Relaxed structures from a DFT study of C on O's site next to C on O's site in Al2O3 (R-3c)

They can include metastable forms, forms that only their symmetry keeps from distorting, and reference structures, such as a clean host or a free molecule. Many lattices were held, and may come from another functional. Learned potentials proposed many of the starting structures, and made any amorphous part.

A supercell with the defect (32 Al, 2 C and 46 O atoms, charge +2), relaxed in r2SCAN:
80
Lattice="4.7596 8.2438 0 9.5191 0 0 4.7596 -2.7479 -8.6642" pbc="T T T"
Al 14.203 0.143 -8.493
Al 16.672 4.142 -8.46
Al 9.575 0.022 -8.441
Al 11.873 4.119 -8.417
O 7.904 -0.145 -7.659
O 15.009 1.6 -7.678
O 10.46 -1.375 -7.583
O 12.626 -0.09 -7.57
O 10.25 1.505 -7.578
O 8.084 2.776 -7.612
O 12.809 2.768 -7.578
O 10.234 4.045 -7.56
O 15.024 4.034 -7.611
O 12.61 5.622 -7.604
O 17.413 5.618 -7.572
Al 7.184 1.405 -6.878
C 5.646 -0.583 -6.682
Al 11.895 1.39 -6.726
Al 14.37 5.461 -6.744
Al 9.392 5.337 -6.592
Al 14.263 2.742 -6.273
Al 7.342 -1.646 -6.2
Al 11.868 -1.366 -6.249
Al 9.519 2.688 -6.249
C 6.173 -0.037 -5.686
O 8.545 1.318 -5.451
O 3.946 -1.578 -5.357
O 8.869 -1.509 -5.392
O 11.154 0.111 -5.403
O 13.328 1.372 -5.406
O 6.4 2.584 -5.442
O 11.149 2.617 -5.397
O 8.774 4.146 -5.363
O 13.543 4.237 -5.433
O 10.961 5.421 -5.416
O 15.745 5.466 -5.417
Al 7.114 4.09 -4.562
Al 4.582 -0.029 -4.471
Al 9.515 0.005 -4.55
Al 11.908 4.075 -4.548
Al 7.121 1.395 -4.096
Al 11.853 1.385 -4.085
Al 14.294 5.487 -4.068
Al 9.502 5.459 -4.01
O 8.026 -0.003 -3.295
O 5.474 1.238 -3.278
O 5.679 4.108 -3.257
O 12.623 5.38 -3.271
O 10.221 6.977 -3.25
O 3.245 0.012 -3.215
O 10.216 1.264 -3.236
O 7.85 2.847 -3.243
O 12.613 2.849 -3.232
O 10.445 4.104 -3.221
O 7.847 5.371 -3.226
O 15.001 6.992 -3.223
Al 4.767 2.743 -2.427
Al 9.498 2.747 -2.42
Al 7.125 6.862 -2.392
Al 11.909 6.868 -2.425
Al 4.801 -0.009 -1.912
Al 9.523 0.015 -1.903
Al 7.124 4.137 -1.923
Al 11.903 4.134 -1.916
O 6.439 -0.098 -1.091
O 4.112 1.487 -1.126
O 6.238 2.761 -1.079
O 4.043 4.014 -1.097
O 8.784 4.05 -1.112
O 6.402 5.636 -1.075
O 11.177 5.636 -1.114
O 8.581 6.905 -1.084
O 13.361 6.887 -1.096
O 1.631 -0.048 -1.009
O 8.818 1.507 -1.031
O 10.97 2.738 -1.027
Al 2.527 1.413 -0.362
Al 4.753 5.511 -0.257
Al 9.521 5.561 -0.268
Al 7.15 1.383 -0.236

A supercell with the defect (32 Al, 2 C and 46 O atoms, charge +2), relaxed in HSE06:
80
Lattice="4.7596 8.2438 0 9.5191 0 0 4.7596 -2.7479 -8.6642" pbc="T T T"
Al 14.202 0.145 -8.494
Al 16.671 4.143 -8.461
Al 9.576 0.023 -8.441
Al 11.871 4.12 -8.416
O 7.906 -0.141 -7.666
O 15.009 1.602 -7.678
O 10.461 -1.375 -7.583
O 12.627 -0.091 -7.571
O 10.251 1.506 -7.578
O 8.084 2.777 -7.614
O 12.809 2.769 -7.578
O 10.233 4.045 -7.56
O 15.025 4.035 -7.611
O 12.608 5.624 -7.603
O 17.413 5.617 -7.572
Al 7.186 1.405 -6.885
C 5.663 -0.562 -6.682
Al 11.897 1.389 -6.728
Al 14.373 5.461 -6.746
Al 9.384 5.326 -6.588
Al 14.264 2.742 -6.272
Al 7.341 -1.66 -6.191
Al 11.87 -1.365 -6.247
Al 9.52 2.683 -6.248
C 6.182 -0.037 -5.678
O 8.544 1.317 -5.452
O 3.949 -1.581 -5.36
O 8.87 -1.51 -5.393
O 11.154 0.111 -5.403
O 13.328 1.371 -5.407
O 6.4 2.582 -5.443
O 11.149 2.615 -5.397
O 8.771 4.14 -5.361
O 13.541 4.238 -5.434
O 10.955 5.417 -5.417
O 15.745 5.466 -5.417
Al 9.514 0.005 -4.55
Al 7.112 4.088 -4.563
Al 4.578 -0.031 -4.472
Al 11.907 4.072 -4.548
Al 7.12 1.395 -4.095
Al 11.852 1.384 -4.085
Al 14.294 5.487 -4.067
Al 9.5 5.459 -4.006
O 8.027 -0.003 -3.295
O 5.472 1.238 -3.278
O 5.678 4.107 -3.258
O 12.622 5.381 -3.273
O 3.244 0.012 -3.216
O 10.215 1.264 -3.236
O 7.849 2.847 -3.242
O 12.611 2.849 -3.234
O 10.444 4.104 -3.222
O 7.845 5.371 -3.225
O 10.22 6.977 -3.25
O 15 6.993 -3.223
Al 4.766 2.742 -2.429
Al 9.497 2.747 -2.422
Al 7.124 6.862 -2.393
Al 11.909 6.869 -2.426
Al 4.801 -0.009 -1.911
Al 9.524 0.015 -1.902
Al 7.123 4.138 -1.922
Al 11.902 4.135 -1.915
O 6.44 -0.097 -1.092
O 4.113 1.487 -1.127
O 6.238 2.761 -1.079
O 4.043 4.015 -1.1
O 8.783 4.051 -1.113
O 6.402 5.638 -1.075
O 11.177 5.636 -1.115
O 8.58 6.906 -1.084
O 13.361 6.888 -1.097
O 1.632 -0.046 -1.008
O 8.818 1.508 -1.03
O 10.968 2.739 -1.029
Al 2.527 1.417 -0.364
Al 4.752 5.512 -0.259
Al 9.521 5.563 -0.269
Al 7.151 1.385 -0.237

A supercell with the defect (32 Al, 2 C and 46 O atoms, charge +2), relaxed in PBEsol:
80
Lattice="4.7596 8.2438 0 9.5191 0 0 4.7596 -2.7479 -8.6642" pbc="T T T"
Al 14.206 0.132 -8.488
Al 16.673 4.142 -8.457
Al 9.571 0.019 -8.437
Al 11.874 4.114 -8.416
O 15.012 1.594 -7.677
O 10.459 -1.376 -7.584
O 7.894 -0.159 -7.642
O 12.625 -0.093 -7.569
O 10.248 1.505 -7.578
O 8.086 2.778 -7.61
O 12.813 2.763 -7.58
O 10.236 4.043 -7.563
O 15.023 4.028 -7.612
O 12.611 5.62 -7.609
O 17.414 5.623 -7.575
Al 7.182 1.405 -6.875
C 5.623 -0.579 -6.659
Al 11.895 1.389 -6.727
Al 14.366 5.459 -6.747
Al 9.407 5.355 -6.604
Al 14.265 2.742 -6.272
Al 7.346 -1.62 -6.21
Al 11.867 -1.366 -6.249
Al 9.519 2.695 -6.247
C 6.181 -0.022 -5.67
O 8.546 1.32 -5.451
O 3.949 -1.57 -5.359
O 8.878 -1.507 -5.394
O 11.158 0.115 -5.404
O 13.329 1.376 -5.403
O 6.403 2.585 -5.446
O 11.152 2.619 -5.399
O 8.781 4.157 -5.364
O 13.545 4.24 -5.436
O 10.965 5.433 -5.421
O 15.746 5.466 -5.418
Al 9.519 0.008 -4.552
Al 7.118 4.091 -4.565
Al 11.91 4.081 -4.553
Al 4.582 -0.024 -4.469
Al 7.117 1.388 -4.101
Al 11.855 1.389 -4.082
Al 14.296 5.487 -4.068
Al 9.505 5.459 -4.013
O 8.03 -0.004 -3.294
O 5.472 1.238 -3.274
O 5.681 4.107 -3.257
O 12.624 5.379 -3.272
O 10.221 6.979 -3.252
O 3.245 0.017 -3.208
O 10.216 1.264 -3.236
O 7.849 2.846 -3.245
O 12.614 2.851 -3.23
O 10.45 4.104 -3.224
O 7.847 5.372 -3.23
O 15 6.994 -3.225
Al 4.768 2.743 -2.427
Al 9.497 2.747 -2.423
Al 7.123 6.862 -2.394
Al 11.908 6.866 -2.428
Al 4.799 -0.011 -1.908
Al 9.52 0.012 -1.905
Al 7.125 4.134 -1.924
Al 11.903 4.131 -1.914
O 6.44 -0.101 -1.092
O 4.114 1.488 -1.12
O 6.236 2.76 -1.08
O 4.041 4.008 -1.091
O 8.786 4.045 -1.115
O 6.403 5.633 -1.077
O 11.177 5.634 -1.115
O 8.578 6.903 -1.084
O 13.36 6.883 -1.097
O 1.627 -0.056 -1.01
O 8.819 1.504 -1.03
O 10.969 2.734 -1.026
Al 2.519 1.404 -0.364
Al 4.754 5.509 -0.259
Al 9.521 5.556 -0.273
Al 7.149 1.382 -0.24

A supercell with the defect (32 Al, 2 C and 46 O atoms, charge +2), relaxed in RPBE:
80
Lattice="4.7596 8.2438 0 9.5191 0 0 4.7596 -2.7479 -8.6642" pbc="T T T"
Al 14.209 0.13 -8.486
Al 16.673 4.143 -8.457
Al 9.572 0.02 -8.437
Al 11.874 4.115 -8.415
O 15.014 1.592 -7.676
O 10.455 -1.376 -7.584
O 7.897 -0.155 -7.64
O 12.627 -0.09 -7.568
O 10.25 1.503 -7.578
O 8.081 2.778 -7.609
O 12.809 2.764 -7.58
O 15.026 4.033 -7.611
O 10.238 4.051 -7.563
O 12.612 5.618 -7.607
O 17.419 5.621 -7.576
Al 7.182 1.403 -6.874
C 5.62 -0.597 -6.671
Al 11.895 1.39 -6.727
Al 14.364 5.46 -6.747
Al 9.411 5.361 -6.604
Al 14.265 2.742 -6.272
Al 7.345 -1.62 -6.209
Al 11.866 -1.365 -6.249
Al 9.518 2.696 -6.248
C 6.171 -0.029 -5.683
O 8.548 1.318 -5.452
O 3.944 -1.567 -5.357
O 8.874 -1.502 -5.394
O 11.156 0.112 -5.403
O 13.334 1.377 -5.404
O 6.401 2.587 -5.445
O 11.149 2.623 -5.398
O 8.78 4.155 -5.366
O 13.543 4.236 -5.435
O 10.969 5.434 -5.418
O 15.75 5.466 -5.418
Al 9.518 0.009 -4.551
Al 7.118 4.09 -4.565
Al 11.911 4.081 -4.552
Al 4.584 -0.024 -4.471
Al 7.117 1.388 -4.103
Al 11.854 1.388 -4.082
Al 14.296 5.488 -4.068
Al 9.505 5.458 -4.013
O 8.024 -0.004 -3.297
O 5.475 1.241 -3.277
O 5.677 4.107 -3.257
O 12.627 5.382 -3.271
O 10.226 6.976 -3.254
O 3.242 0.016 -3.208
O 10.218 1.267 -3.235
O 7.851 2.841 -3.245
O 12.615 2.847 -3.23
O 10.446 4.103 -3.222
O 7.849 5.374 -3.228
O 15.003 6.991 -3.224
Al 4.768 2.742 -2.428
Al 9.496 2.747 -2.421
Al 7.124 6.861 -2.394
Al 11.909 6.866 -2.428
Al 4.8 -0.011 -1.909
Al 9.521 0.012 -1.904
Al 7.125 4.135 -1.923
Al 11.902 4.131 -1.913
O 6.439 -0.096 -1.093
O 4.111 1.484 -1.119
O 6.241 2.759 -1.08
O 4.038 4.012 -1.09
O 8.784 4.048 -1.113
O 6.401 5.63 -1.076
O 11.175 5.631 -1.115
O 8.582 6.903 -1.084
O 13.364 6.883 -1.098
O 1.624 -0.051 -1.005
O 8.82 1.5 -1.027
O 10.973 2.734 -1.023
Al 2.519 1.405 -0.36
Al 4.753 5.51 -0.258
Al 9.521 5.555 -0.272
Al 7.15 1.383 -0.239
